Relaxed point defects in SiC (P63mc)

Each is one defect in a periodic cell, named by the atoms that it adds and removes. Nearby atoms may have rearranged, and its site needn't be the most stable one. Unless it was free, the lattice is the bulk crystal's, which may come from another functional.

Fe in place of one Si atom (C72FeSi71, charge +1, atomic moments summing to 1 μB), relaxed in r2SCAN:
144
Lattice="9.237 0 0 4.6185 7.9995 0 0 0 20.1367" pbc="T T T"
Si 4.611 2.657 0.001
Si 6.153 5.33 0.004
Si 9.228 5.33 -0.001
Si 12.303 5.332 0.002
Si 7.69 7.993 -0.001
Si 10.764 7.993 -0.001
C 9.217 0.004 1.882
C 7.685 2.65 1.884
C 1.55 2.673 1.907
C 4.618 2.67 1.894
C 3.079 5.334 1.895
C 6.152 5.332 1.895
C 9.231 5.333 1.894
C 7.692 7.995 1.894
C 10.761 7.99 1.893
Si 6.147 1.75 2.54
Si 3.096 1.752 2.545
Fe 9.245 1.787 2.517
Si 4.62 4.449 2.531
Si 7.706 4.46 2.534
Si 10.763 4.473 2.543
Si 6.172 7.115 2.534
Si 9.229 7.109 2.525
Si 12.288 7.119 2.538
C 3.092 1.782 4.417
C 6.162 1.782 4.413
C 9.255 1.794 4.401
C 4.623 4.45 4.411
C 7.699 4.452 4.41
C 10.785 4.459 4.416
C 6.163 7.114 4.41
C 9.241 7.117 4.41
C 12.319 7.116 4.412
Si 1.569 0.885 5.04
Si 7.693 0.89 5.033
Si 3.089 3.565 5.047
Si 6.163 3.564 5.046
Si 9.245 3.593 5.041
Si 4.625 6.229 5.045
Si 7.706 6.231 5.048
Si 4.629 0.893 5.054
Si 10.782 6.236 5.053
C 1.55 0.902 6.929
C 4.631 0.9 6.937
C 7.715 0.905 6.923
C 3.091 3.568 6.932
C 6.169 3.568 6.931
C 9.248 3.568 6.93
C 4.63 6.234 6.931
C 7.709 6.235 6.933
C 10.788 6.237 6.936
Si 3.09 1.789 7.562
Si 6.167 1.79 7.56
Si 9.247 1.789 7.559
Si 4.627 4.454 7.563
Si 7.703 4.455 7.563
Si 10.788 4.456 7.562
Si 6.166 7.118 7.562
Si 9.245 7.12 7.567
Si 12.327 7.121 7.56
C 3.084 1.786 9.444
C 6.166 1.786 9.442
C 9.244 1.787 9.441
C 4.624 4.452 9.444
C 7.704 4.452 9.445
C 10.782 4.452 9.444
C 6.164 7.12 9.444
C 9.243 7.118 9.447
C 12.323 7.121 9.442
Si 0.004 0.007 10.074
Si 3.082 0.005 10.074
Si 6.161 0.006 10.073
Si 1.543 2.672 10.074
Si 4.622 2.672 10.073
Si 7.701 2.671 10.074
Si 3.082 5.339 10.073
Si 6.161 5.339 10.074
Si 9.24 5.338 10.075
C 3.077 0.001 11.96
C 6.157 0.002 11.959
C 9.236 0.002 11.96
C 4.617 2.667 11.959
C 7.696 2.668 11.96
C 10.775 2.668 11.96
C 6.157 5.334 11.96
C 9.236 5.334 11.96
C 12.315 5.334 11.959
Si 1.535 0.887 12.585
Si 4.614 0.887 12.584
Si 7.693 0.887 12.585
Si 3.075 3.554 12.585
Si 6.153 3.553 12.585
Si 9.232 3.554 12.585
Si 4.614 6.22 12.584
Si 7.693 6.22 12.585
Si 10.771 6.22 12.584
C 1.531 0.882 14.474
C 4.609 0.882 14.473
C 7.688 0.883 14.474
C 3.07 3.55 14.474
C 6.149 3.55 14.475
C 9.228 3.55 14.474
C 4.61 6.215 14.474
C 7.689 6.216 14.474
C 10.767 6.216 14.473
Si 3.068 1.769 15.1
Si 6.145 1.769 15.099
Si 9.225 1.769 15.099
Si 4.606 4.435 15.102
Si 7.685 4.436 15.101
Si 10.765 4.436 15.1
Si 6.146 7.101 15.101
Si 9.225 7.102 15.101
Si 12.304 7.101 15.099
C 3.063 1.766 16.999
C 6.14 1.767 16.998
C 9.22 1.765 16.997
C 4.601 4.431 17.006
C 7.681 4.433 16.999
C 10.761 4.433 16.998
C 6.142 7.098 16.999
C 9.221 7.099 16.999
C 12.299 7.096 16.997
Si 1.527 0.879 17.61
Si 4.605 0.879 17.618
Si 7.681 0.877 17.607
Si 3.062 3.544 17.618
Si 6.147 3.545 17.618
Si 9.224 3.547 17.61
Si 4.605 6.214 17.617
Si 7.685 6.213 17.619
Si 10.762 6.212 17.618
C 1.529 0.88 19.508
C 4.606 0.881 19.514
C 7.68 0.879 19.501
C 3.066 3.547 19.523
C 6.146 3.549 19.519
C 9.225 3.55 19.508
C 4.608 6.213 19.519
C 7.686 6.214 19.514
C 10.764 6.214 19.514
Si 9.224 0.008 20.11
Si 7.697 2.652 20.111
Si 10.755 2.655 20.116

Fe in place of one Si atom (C72FeSi71, charge -3, atomic moments summing to 3.4 μB), loosely relaxed in r2SCAN:
144
Lattice="9.237 0 0 4.6185 7.9995 0 0 0 20.1367" pbc="T T T"
Si 1.536 2.654 0.013
Si 4.614 2.655 0.001
Si 7.698 2.655 0.011
Si 3.076 5.318 0.001
Si 6.157 5.32 0.004
Si 9.234 5.32 0.014
Si 4.618 7.988 0.009
Si 7.695 7.986 0.013
Si 10.772 7.985 0.01
C 0.001 -0.001 1.886
C 3.079 0 1.895
C 6.158 0 1.891
C 4.619 2.669 1.878
C 7.7 2.666 1.888
C 10.773 2.665 1.892
C 3.081 5.332 1.878
C 6.157 5.332 1.88
C 9.238 5.332 1.896
Si 3.085 1.787 2.517
Si 6.16 1.788 2.516
Si 9.237 1.778 2.531
Si 4.623 4.449 2.516
Si 7.694 4.448 2.519
Si 10.785 4.449 2.519
Si 6.157 7.109 2.518
Si 9.24 7.115 2.529
Si 12.323 7.111 2.517
C 3.089 1.798 4.391
C 6.156 1.798 4.388
C 9.243 1.794 4.41
C 4.623 4.459 4.399
C 7.7 4.462 4.395
C 10.788 4.462 4.393
C 6.166 7.122 4.393
C 9.244 7.128 4.413
C 12.319 7.119 4.389
Si 1.561 0.903 5.048
Si 7.692 0.9 5.036
Si 3.086 3.574 5.035
Si 6.168 3.573 5.032
Si 4.626 6.243 5.028
Si 4.626 0.915 5.05
Si 9.247 3.587 5.057
Si 7.704 6.239 5.054
Si 10.789 6.237 5.053
C 7.593 0.846 6.867
C 1.659 0.852 6.876
C 4.628 0.929 6.943
C 3.096 3.583 6.93
C 6.17 3.58 6.926
C 9.25 3.698 6.888
C 4.63 6.25 6.923
C 7.699 6.24 6.944
C 10.799 6.237 6.945
Si 3.071 1.791 7.54
Si 6.181 1.793 7.542
Si 4.633 4.472 7.542
Si 7.73 4.454 7.547
Si 10.766 4.454 7.544
Si 9.246 7.132 7.539
Si 12.325 7.149 7.543
Si 6.168 7.155 7.545
Fe 9.222 1.763 7.56
C 3.091 1.798 9.442
C 6.169 1.798 9.443
C 4.628 4.462 9.44
C 7.707 4.462 9.448
C 10.789 4.462 9.446
C 6.168 7.126 9.446
C 9.25 7.129 9.439
C 12.329 7.127 9.444
C 9.25 1.801 9.594
Si 3.082 0.015 10.056
Si 6.171 0.016 10.057
Si 9.25 0.036 10.062
Si 4.626 2.678 10.06
Si 7.73 2.675 10.064
Si 10.766 2.672 10.072
Si 6.171 5.349 10.056
Si 9.244 5.342 10.057
Si 12.321 5.347 10.059
C 3.081 0.003 11.956
C 6.16 0.002 11.957
C 1.555 2.675 11.977
C 4.621 2.672 11.96
C 7.683 2.675 11.975
C 3.084 5.332 11.96
C 6.158 5.334 11.959
C 9.24 5.333 11.957
C 4.619 7.983 11.974
Si 1.535 0.888 12.573
Si 4.619 0.89 12.574
Si 7.698 0.888 12.577
Si 9.236 3.547 12.573
Si 3.082 3.554 12.586
Si 6.152 3.553 12.588
Si 4.615 6.216 12.588
Si 7.696 6.22 12.571
Si 10.779 6.219 12.573
C 1.536 0.876 14.47
C 4.613 0.878 14.471
C 7.691 0.877 14.472
C 3.078 3.546 14.48
C 6.147 3.547 14.48
C 9.231 3.544 14.472
C 4.614 6.204 14.48
C 7.693 6.21 14.469
C 10.772 6.209 14.47
Si 3.069 1.762 15.104
Si 6.153 1.764 15.103
Si 9.228 1.76 15.102
Si 4.612 4.43 15.114
Si 7.688 4.426 15.104
Si 10.768 4.426 15.104
Si 6.148 7.094 15.103
Si 9.229 7.095 15.102
Si 12.311 7.096 15.102
C 3.068 1.75 16.998
C 6.147 1.751 16.998
C 9.225 1.751 16.997
C 4.607 4.417 17.004
C 7.686 4.418 16.997
C 10.764 4.418 16.998
C 6.147 7.083 16.997
C 9.226 7.084 16.997
C 12.305 7.084 16.996
Si 1.53 0.865 17.631
Si 4.611 0.867 17.632
Si 7.688 0.864 17.631
Si 3.071 3.533 17.631
Si 6.148 3.532 17.631
Si 9.227 3.532 17.632
Si 4.609 6.198 17.63
Si 7.688 6.198 17.632
Si 10.769 6.199 17.631
C 1.536 0.872 19.511
C 4.613 0.87 19.512
C 7.691 0.871 19.513
C 3.071 3.536 19.508
C 6.155 3.536 19.51
C 9.233 3.539 19.512
C 4.613 6.205 19.509
C 7.695 6.205 19.512
C 10.77 6.204 19.512

Cu in place of one Si atom (C72CuSi71, charge -3), relaxed in r2SCAN:
144
Lattice="9.237 0 0 4.6185 7.9995 0 0 0 20.1367" pbc="T T T"
Si 6.162 -0.001 0.026
Si 4.614 2.669 0.022
Si 3.081 5.323 0.023
Si 6.147 5.324 0.026
Si 9.233 5.319 0.027
Si 7.685 7.998 0.026
Si 7.693 2.665 0.055
Si 10.773 2.662 0.052
Si 4.617 7.991 0.054
C 1.64 2.726 1.842
C 7.595 2.737 1.85
C 3.08 -0.001 1.899
C 6.16 0.001 1.901
C 4.62 2.655 1.902
C 6.167 5.338 1.903
C 9.237 5.334 1.899
C 12.308 5.339 1.903
C 4.627 7.874 1.85
Si 3.05 1.802 2.494
Si 6.195 1.805 2.498
Cu 9.234 1.775 2.533
Si 4.625 4.449 2.501
Si 7.698 4.409 2.497
Si 10.781 4.407 2.494
Si 6.127 7.13 2.497
Si 9.241 7.114 2.507
Si 12.358 7.13 2.498
C 3.084 1.781 4.406
C 6.164 1.782 4.408
C 10.779 4.45 4.406
C 4.625 4.451 4.408
C 7.706 4.451 4.409
C 6.167 7.118 4.409
C 9.243 7.117 4.408
C 12.32 7.117 4.409
C 9.24 1.783 4.577
Si 1.522 0.91 5.012
Si 4.628 0.905 5.01
Si 7.731 0.911 5.01
Si 9.245 3.536 5.013
Si 3.081 3.56 5.012
Si 6.174 3.561 5.012
Si 4.628 6.24 5.013
Si 7.7 6.226 5.012
Si 10.792 6.227 5.011
C 1.572 0.89 6.948
C 4.63 0.901 6.927
C 7.691 0.891 6.947
C 3.091 3.567 6.931
C 6.173 3.567 6.931
C 9.25 3.592 6.949
C 4.631 6.237 6.931
C 7.71 6.234 6.928
C 10.788 6.234 6.928
Si 3.089 1.782 7.541
Si 6.167 1.782 7.538
Si 9.247 1.788 7.504
Si 4.629 4.455 7.535
Si 7.713 4.457 7.54
Si 10.781 4.457 7.54
Si 6.174 7.124 7.539
Si 9.246 7.121 7.531
Si 12.32 7.124 7.538
C 3.09 1.789 9.446
C 6.162 1.788 9.444
C 9.245 1.786 9.43
C 4.626 4.452 9.441
C 7.703 4.453 9.444
C 10.789 4.454 9.445
C 6.165 7.115 9.444
C 9.245 7.119 9.437
C 12.325 7.115 9.444
Si 0.004 0.008 10.055
Si 3.083 0.006 10.056
Si 6.164 0.006 10.058
Si 1.542 2.671 10.055
Si 4.624 2.673 10.062
Si 7.704 2.67 10.055
Si 3.086 5.338 10.063
Si 6.161 5.337 10.062
Si 9.242 5.338 10.057
C 0.001 0.002 11.953
C 3.079 0.001 11.953
C 6.159 0.001 11.954
C 1.539 2.667 11.952
C 4.619 2.668 11.957
C 7.7 2.666 11.952
C 3.08 5.333 11.958
C 6.159 5.333 11.957
C 9.238 5.333 11.954
Si 1.536 0.887 12.583
Si 4.616 0.886 12.583
Si 7.696 0.887 12.582
Si 3.075 3.552 12.582
Si 6.159 3.552 12.581
Si 9.234 3.552 12.584
Si 4.617 6.222 12.581
Si 7.695 6.219 12.583
Si 10.774 6.22 12.583
C 1.533 0.882 14.468
C 4.612 0.88 14.467
C 7.691 0.882 14.468
C 3.07 3.547 14.465
C 6.154 3.547 14.464
C 9.231 3.547 14.47
C 4.612 6.217 14.464
C 7.691 6.215 14.468
C 10.769 6.215 14.468
Si 3.07 1.767 15.113
Si 6.148 1.767 15.113
Si 9.227 1.767 15.116
Si 4.609 4.434 15.102
Si 7.688 4.434 15.113
Si 10.767 4.434 15.113
Si 6.149 7.101 15.113
Si 9.227 7.101 15.115
Si 12.306 7.101 15.113
C 3.066 1.763 16.994
C 6.145 1.762 16.993
C 9.224 1.764 16.998
C 4.606 4.43 16.969
C 7.685 4.43 16.994
C 10.763 4.43 16.994
C 6.145 7.097 16.993
C 9.224 7.096 16.999
C 12.302 7.097 16.993
Si 4.609 0.88 17.646
Si 3.076 3.548 17.637
Si 6.141 3.547 17.636
Si 4.607 6.203 17.636
Si 7.685 6.209 17.646
Si 10.768 6.209 17.646
Si 1.529 0.877 17.652
Si 7.688 0.878 17.653
Si 9.227 3.544 17.653
C 1.533 0.881 19.512
C 4.611 0.88 19.516
C 7.692 0.882 19.514
C 6.144 3.549 19.49
C 9.23 3.548 19.512
C 3.079 3.55 19.489
C 4.609 6.206 19.49
C 7.69 6.213 19.517
C 10.769 6.214 19.517

Cu in place of one Si atom (C72CuSi71, charge -1, atomic moments summing to 1.3 μB), loosely relaxed in r2SCAN:
144
Lattice="9.237 0 0 4.6185 7.9995 0 0 0 20.1367" pbc="T T T"
Si 3.071 0.002 0.008
Si 6.156 0.002 0.008
Si 9.232 0.006 0.004
Si 3.079 5.332 -0.001
Si 6.151 5.33 0.003
Si 9.233 5.33 0.005
C 1.628 2.727 1.826
C 7.611 2.73 1.821
C 4.621 7.89 1.85
C 3.076 0.002 1.894
C 6.156 0 1.894
C 4.62 2.668 1.885
C 3.082 5.337 1.887
C 6.159 5.338 1.89
C 9.236 5.337 1.89
Si 3.068 1.78 2.52
Si 6.18 1.782 2.516
Cu 9.236 1.789 2.549
Si 4.625 4.45 2.515
Si 7.7 4.435 2.505
Si 10.774 4.444 2.514
Si 6.152 7.117 2.521
Si 9.237 7.114 2.517
Si 12.321 7.123 2.526
C 3.083 1.776 4.41
C 6.17 1.774 4.408
C 4.626 4.446 4.407
C 7.71 4.441 4.403
C 10.779 4.444 4.406
C 6.166 7.112 4.414
C 9.243 7.113 4.407
C 12.319 7.113 4.415
C 9.249 1.758 4.551
Si 4.629 0.897 5.031
Si 7.725 0.898 5.049
Si 9.247 3.532 5.037
Si 3.085 3.557 5.03
Si 6.174 3.555 5.029
Si 4.628 6.23 5.034
Si 7.705 6.219 5.03
Si 10.786 6.222 5.033
Si 1.537 0.895 5.054
C 4.632 0.897 6.932
C 3.091 3.563 6.933
C 6.171 3.562 6.932
C 9.249 3.574 6.95
C 4.631 6.231 6.936
C 7.71 6.227 6.931
C 10.788 6.228 6.933
C 1.57 0.886 6.961
C 7.695 0.888 6.956
Si 9.248 1.779 7.539
Si 9.245 7.115 7.548
Si 3.092 1.78 7.558
Si 6.166 1.781 7.557
Si 4.628 4.45 7.55
Si 7.709 4.449 7.554
Si 10.783 4.45 7.554
Si 6.172 7.114 7.559
Si 12.322 7.115 7.558
C 6.161 1.785 9.45
C 9.244 1.782 9.442
C 4.625 4.448 9.445
C 7.702 4.449 9.448
C 10.785 4.449 9.448
C 9.244 7.116 9.442
C 3.089 1.785 9.451
C 6.165 7.111 9.451
C 12.323 7.111 9.45
Si 0.004 0.003 10.067
Si 3.082 0.002 10.068
Si 6.162 0.002 10.068
Si 1.542 2.667 10.066
Si 4.622 2.67 10.072
Si 7.702 2.668 10.066
Si 3.083 5.334 10.071
Si 6.161 5.333 10.071
Si 9.24 5.335 10.066
C 0 0 11.957
C 3.079 -0.001 11.958
C 6.158 0 11.958
C 1.539 2.666 11.958
C 4.618 2.667 11.961
C 7.698 2.666 11.957
C 3.079 5.332 11.96
C 6.157 5.331 11.961
C 9.237 5.333 11.958
Si 1.536 0.886 12.583
Si 4.615 0.886 12.584
Si 7.695 0.886 12.583
Si 3.075 3.551 12.584
Si 6.156 3.551 12.584
Si 9.234 3.552 12.582
Si 4.615 6.22 12.583
Si 7.694 6.219 12.583
Si 10.773 6.219 12.583
C 1.534 0.884 14.469
C 4.613 0.883 14.47
C 7.692 0.884 14.469
C 3.072 3.55 14.468
C 6.153 3.55 14.468
C 9.231 3.55 14.469
C 4.613 6.219 14.467
C 7.692 6.217 14.469
C 10.771 6.218 14.469
Si 3.071 1.77 15.103
Si 6.149 1.77 15.103
Si 9.229 1.77 15.104
Si 4.61 4.438 15.095
Si 7.689 4.438 15.103
Si 10.767 4.438 15.102
Si 6.15 7.103 15.104
Si 9.228 7.103 15.105
Si 12.307 7.104 15.104
C 3.069 1.769 16.991
C 6.145 1.768 16.992
C 9.226 1.769 16.993
C 4.605 4.439 16.975
C 7.686 4.437 16.99
C 10.765 4.437 16.99
C 6.148 7.103 16.993
C 9.226 7.101 16.996
C 12.303 7.102 16.993
Si 1.532 0.883 17.626
Si 4.61 0.883 17.627
Si 7.689 0.884 17.626
Si 3.075 3.553 17.613
Si 6.143 3.554 17.611
Si 9.229 3.551 17.622
Si 4.61 6.214 17.618
Si 7.688 6.215 17.627
Si 10.768 6.215 17.627
C 1.534 0.89 19.506
C 4.611 0.885 19.511
C 7.687 0.888 19.505
C 3.081 3.559 19.484
C 6.139 3.559 19.481
C 9.23 3.557 19.498
C 4.612 6.215 19.494
C 7.69 6.22 19.51
C 10.77 6.22 19.51
Si 4.615 2.671 20.132
Si 7.687 2.675 20.129
Si 10.775 2.675 20.13

Cu in place of one Si atom (C72CuSi71, charge +1, atomic moments summing to 1.3 μB), relaxed in r2SCAN:
144
Lattice="9.237 0 0 4.6185 7.9995 0 0 0 20.1367" pbc="T T T"
C 1.633 2.725 1.838
C 7.62 2.736 1.838
C 4.635 7.896 1.841
C 4.622 2.677 1.877
C 3.089 5.332 1.879
C 6.156 5.332 1.885
C 9.234 5.339 1.886
C 7.701 7.992 1.887
C 10.774 7.997 1.887
Si 3.088 1.742 2.545
Si 6.163 1.753 2.54
Cu 9.231 1.774 2.533
Si 4.626 4.451 2.527
Si 7.699 4.464 2.529
Si 10.756 4.473 2.541
Si 6.172 7.103 2.528
Si 9.239 7.112 2.524
Si 12.3 7.123 2.536
C 3.087 1.782 4.414
C 6.164 1.783 4.411
C 4.624 4.449 4.406
C 7.702 4.453 4.408
C 10.783 4.452 4.411
C 6.166 7.113 4.408
C 9.245 7.117 4.407
C 12.323 7.116 4.41
C 9.25 1.788 4.527
Si 3.089 3.564 5.047
Si 6.167 3.566 5.046
Si 4.629 6.228 5.048
Si 7.707 6.23 5.049
Si 1.562 0.882 5.056
Si 4.629 0.893 5.053
Si 7.695 0.888 5.052
Si 9.242 3.583 5.056
Si 10.785 6.233 5.052
C 1.556 0.897 6.948
C 4.632 0.9 6.937
C 7.71 0.9 6.943
C 3.091 3.566 6.934
C 6.171 3.567 6.932
C 9.249 3.572 6.948
C 4.632 6.232 6.934
C 7.711 6.233 6.934
C 10.79 6.234 6.935
Si 3.093 1.788 7.568
Si 6.166 1.789 7.566
Si 9.249 1.788 7.568
Si 4.628 4.452 7.563
Si 7.704 4.455 7.568
Si 10.789 4.455 7.568
Si 6.169 7.115 7.568
Si 9.247 7.118 7.567
Si 12.327 7.116 7.566
C 3.086 1.784 9.449
C 6.166 1.784 9.446
C 9.244 1.784 9.449
C 4.625 4.45 9.446
C 7.704 4.451 9.448
C 10.784 4.451 9.448
C 6.165 7.116 9.449
C 9.244 7.117 9.447
C 12.324 7.117 9.447
Si 0.005 0.003 10.076
Si 3.084 0.003 10.075
Si 6.162 0.003 10.075
Si 1.544 2.671 10.076
Si 4.623 2.671 10.074
Si 7.702 2.671 10.075
Si 3.084 5.336 10.076
Si 6.161 5.335 10.076
Si 9.241 5.337 10.075
C 0 -0.001 11.96
C 3.079 0 11.96
C 6.159 0 11.959
C 1.54 2.666 11.96
C 4.618 2.666 11.959
C 7.698 2.666 11.96
C 3.079 5.333 11.96
C 6.158 5.333 11.96
C 9.237 5.333 11.96
Si 1.536 0.886 12.583
Si 4.616 0.885 12.582
Si 7.695 0.886 12.582
Si 3.076 3.552 12.582
Si 6.155 3.552 12.581
Si 9.234 3.553 12.582
Si 4.615 6.219 12.583
Si 7.695 6.219 12.582
Si 10.773 6.219 12.582
C 1.533 0.883 14.47
C 4.612 0.882 14.47
C 7.692 0.883 14.469
C 3.072 3.549 14.47
C 6.152 3.549 14.469
C 9.231 3.549 14.47
C 4.612 6.216 14.471
C 7.691 6.216 14.47
C 10.77 6.216 14.47
Si 3.071 1.768 15.094
Si 6.149 1.768 15.093
Si 9.228 1.769 15.094
Si 4.609 4.435 15.09
Si 7.688 4.436 15.093
Si 10.767 4.437 15.093
Si 6.149 7.102 15.094
Si 9.228 7.102 15.096
Si 12.306 7.103 15.094
C 3.068 1.765 16.991
C 6.145 1.766 16.991
C 9.225 1.766 16.992
C 4.605 4.432 16.988
C 7.685 4.434 16.99
C 10.764 4.434 16.991
C 6.146 7.098 16.992
C 9.224 7.099 16.994
C 12.303 7.099 16.992
Si 1.531 0.878 17.603
Si 4.61 0.879 17.61
Si 7.687 0.88 17.604
Si 3.068 3.546 17.599
Si 6.148 3.547 17.6
Si 9.226 3.549 17.601
Si 4.609 6.212 17.601
Si 7.688 6.213 17.611
Si 10.767 6.214 17.61
C 1.534 0.879 19.499
C 4.611 0.879 19.507
C 7.689 0.881 19.5
C 3.077 3.552 19.497
C 6.143 3.553 19.495
C 9.228 3.553 19.497
C 4.611 6.206 19.496
C 7.689 6.214 19.507
C 10.768 6.216 19.507
Si 4.615 2.657 20.119
Si 7.695 2.659 20.104
Si 10.762 2.656 20.098
Si 6.154 5.329 20.131
Si 9.232 5.331 20.128
Si 12.308 5.332 20.122
Si 7.694 7.994 20.128
Si 10.773 7.996 20.128
Si 13.85 7.997 20.108

Cu in place of one Si atom (C72CuSi71, charge +3), relaxed in r2SCAN:
144
Lattice="9.237 0 0 4.6185 7.9995 0 0 0 20.1367" pbc="T T T"
Si 6.153 5.333 0
C 1.624 2.728 1.839
C 4.617 2.677 1.879
C 7.618 2.742 1.852
C 3.084 5.329 1.88
C 6.151 5.331 1.886
C 9.231 5.343 1.882
C 4.632 7.893 1.88
C 7.697 7.991 1.887
C 10.773 7.996 1.887
Si 3.083 1.738 2.543
Si 6.158 1.748 2.543
Cu 9.222 1.775 2.503
Si 4.622 4.451 2.529
Si 7.7 4.474 2.527
Si 10.75 4.478 2.538
Si 6.18 7.097 2.537
Si 9.237 7.113 2.524
Si 12.291 7.116 2.546
C 3.084 1.777 4.411
C 6.157 1.779 4.411
C 4.623 4.441 4.404
C 7.697 4.447 4.405
C 10.781 4.442 4.408
C 6.167 7.097 4.413
C 9.242 7.111 4.407
C 12.318 7.098 4.415
C 9.24 1.757 4.5
Si 1.569 0.863 5.044
Si 7.676 0.868 5.04
Si 3.088 3.558 5.046
Si 6.163 3.56 5.049
Si 9.237 3.581 5.031
Si 4.627 6.214 5.049
Si 4.624 0.886 5.053
Si 7.711 6.222 5.054
Si 10.777 6.221 5.052
C 1.558 0.896 6.942
C 4.637 0.897 6.935
C 7.717 0.896 6.934
C 3.097 3.563 6.931
C 6.175 3.565 6.933
C 9.256 3.557 6.935
C 4.637 6.229 6.933
C 7.718 6.23 6.935
C 10.794 6.229 6.932
Si 3.101 1.788 7.564
Si 6.171 1.79 7.561
Si 9.256 1.783 7.564
Si 4.635 4.452 7.561
Si 7.711 4.454 7.56
Si 10.799 4.453 7.561
Si 6.177 7.111 7.565
Si 9.257 7.118 7.567
Si 12.335 7.111 7.562
C 3.091 1.782 9.445
C 6.173 1.782 9.44
C 9.249 1.782 9.446
C 4.632 4.449 9.442
C 7.713 4.448 9.441
C 10.788 4.448 9.444
C 6.172 7.117 9.445
C 9.25 7.116 9.445
C 12.329 7.117 9.442
Si 0.015 0.005 10.075
Si 3.094 0.006 10.075
Si 6.171 0.006 10.074
Si 1.553 2.673 10.075
Si 4.631 2.674 10.073
Si 7.71 2.674 10.075
Si 3.093 5.338 10.072
Si 6.172 5.339 10.073
Si 9.25 5.34 10.074
C 0.002 0 11.958
C 3.081 0.001 11.958
C 6.161 0.001 11.957
C 1.543 2.667 11.959
C 4.622 2.666 11.956
C 7.7 2.667 11.958
C 3.082 5.333 11.956
C 6.161 5.333 11.957
C 9.24 5.333 11.957
Si 1.543 0.891 12.586
Si 4.622 0.89 12.585
Si 7.7 0.891 12.585
Si 3.083 3.558 12.585
Si 6.161 3.558 12.585
Si 9.24 3.558 12.585
Si 4.622 6.224 12.583
Si 7.701 6.224 12.583
Si 10.779 6.224 12.584
C 1.531 0.884 14.471
C 4.61 0.883 14.47
C 7.688 0.884 14.47
C 3.07 3.55 14.472
C 6.149 3.549 14.472
C 9.228 3.55 14.469
C 4.609 6.217 14.471
C 7.688 6.216 14.469
C 10.768 6.217 14.47
Si 3.071 1.772 15.099
Si 6.149 1.773 15.099
Si 9.227 1.774 15.098
Si 4.61 4.442 15.096
Si 7.689 4.442 15.097
Si 10.766 4.442 15.097
Si 6.15 7.107 15.097
Si 9.228 7.106 15.099
Si 12.306 7.108 15.098
C 3.063 1.767 16.994
C 6.14 1.768 16.996
C 9.22 1.768 16.994
C 4.6 4.436 17.001
C 7.68 4.436 16.99
C 10.76 4.436 16.991
C 6.141 7.102 16.993
C 9.219 7.101 16.993
C 12.298 7.102 16.996
Si 1.525 0.88 17.605
Si 4.603 0.878 17.614
Si 7.682 0.881 17.608
Si 3.06 3.546 17.601
Si 6.147 3.547 17.604
Si 9.221 3.55 17.6
Si 4.604 6.222 17.607
Si 7.682 6.214 17.613
Si 10.76 6.215 17.612
C 1.531 0.882 19.504
C 4.608 0.882 19.508
C 7.683 0.886 19.508
C 3.074 3.557 19.501
C 6.136 3.558 19.503
C 9.224 3.56 19.496
C 4.608 6.214 19.512
C 7.683 6.219 19.506
C 10.764 6.219 19.506
Si 9.227 0.017 20.116
Si 4.608 2.656 20.123
Si 7.697 2.665 20.104
Si 10.756 2.662 20.091
Si 9.225 5.338 20.127
Si 12.3 5.336 20.127
Si 7.692 7.994 20.131
Si 10.766 7.995 20.13
